Relaxed structures from a DFT study of the aqueous cleavage of the Si-C bond of Si(CH2SiH3)F2-CH2SiH3 (a cluster model of SiC or SiCO) by OH⁻; 3 further explicit waters

They can include metastable forms and fragments. Learned potentials proposed many of the starting structures.

The reactants' complex (2 C, 2 F, 17 H, 4 O and 3 Si atoms, charge -1, singlet), relaxed in B3LYP-D4 in a continuum of water:
28
pbc="F F F"
F 1.757 -0.2 1.304
Si 0.422 -1.05 0.93
F 0.509 -2.31 1.951
C -1.053 -0.038 1.344
Si -1.307 0.497 3.127
C 0.562 -1.673 -0.79
Si -0.77 -2.841 -1.418
O 2.893 0.981 -1.873
O 0.606 2.177 -1.438
O 1.175 2.831 1.034
O -1.547 0.923 -2.234
H -1.009 0.867 0.714
H -1.948 -0.601 1.024
H -1.594 -0.681 3.984
H -0.099 1.178 3.658
H -2.455 1.435 3.215
H 1.541 -2.172 -0.903
H 0.567 -0.792 -1.454
H -0.732 -4.125 -0.671
H -0.555 -3.125 -2.859
H -2.118 -2.242 -1.248
H 1.992 1.428 -1.719
H 0.621 2.997 -1.953
H 2.702 0.032 -1.869
H 1.536 2.016 1.413
H 0.943 2.581 0.077
H -1.927 0.505 -1.448
H -0.713 1.403 -1.899

The products' complex (2 C, 2 F, 17 H, 4 O and 3 Si atoms, charge -1, singlet), relaxed in B3LYP-D4 in a continuum of water:
28
pbc="F F F"
F -2.586 -0.622 -1.729
Si -2.06 -0.754 -0.187
F -3.463 -1.126 0.571
C -1.013 -2.275 -0.097
Si -0.335 -2.757 1.581
C 2.146 -0.131 -0.488
Si 1.585 0.357 -2.201
O 0.013 1.253 2.402
O -1.463 0.601 0.329
O -1.25 2.897 -0.933
O 0.848 3.461 0.87
H -1.603 -3.127 -0.48
H -0.157 -2.146 -0.78
H 0.579 -1.719 2.118
H -1.435 -2.954 2.562
H 0.425 -4.031 1.486
H 2.339 -1.215 -0.438
H 3.073 0.399 -0.218
H 2.624 0.026 -3.215
H 0.339 -0.355 -2.588
H 1.32 1.817 -2.29
H -0.555 0.935 1.635
H 1.374 0.116 0.254
H -0.89 2.722 -1.815
H 0.688 0.567 2.509
H 0.158 3.361 0.176
H -1.361 1.991 -0.51
H 0.658 2.71 1.476

An intermediate (2 C, 2 F, 17 H, 4 O and 3 Si atoms, charge -1, singlet), relaxed in B3LYP-D4 in a continuum of water:
28
pbc="F F F"
F -0.606 0.764 -2.562
Si 0.225 0.036 -1.179
F 1.014 -0.536 0.312
C 1.889 0.129 -2.057
Si 2.788 1.74 -1.785
C -0.859 -1.501 -1.26
Si -2.519 -1.308 -0.432
O -0.297 1.366 -0.241
O -1.312 -0.41 3.722
O -0.317 1.775 2.41
O 0.334 -2.221 2.328
H 1.75 0.007 -3.144
H 2.549 -0.681 -1.706
H 1.99 2.901 -2.264
H 3.088 1.966 -0.345
H 4.089 1.776 -2.511
H -1.056 -1.755 -2.315
H -0.349 -2.361 -0.796
H -3.328 -2.556 -0.53
H -2.395 -0.985 1.013
H -3.317 -0.222 -1.063
H -0.276 1.605 1.431
H 0.578 -1.648 1.57
H -0.977 0.396 3.251
H -2.202 -0.547 3.364
H 0.603 1.924 2.677
H -0.827 1.996 -0.75
H -0.26 -1.651 2.864
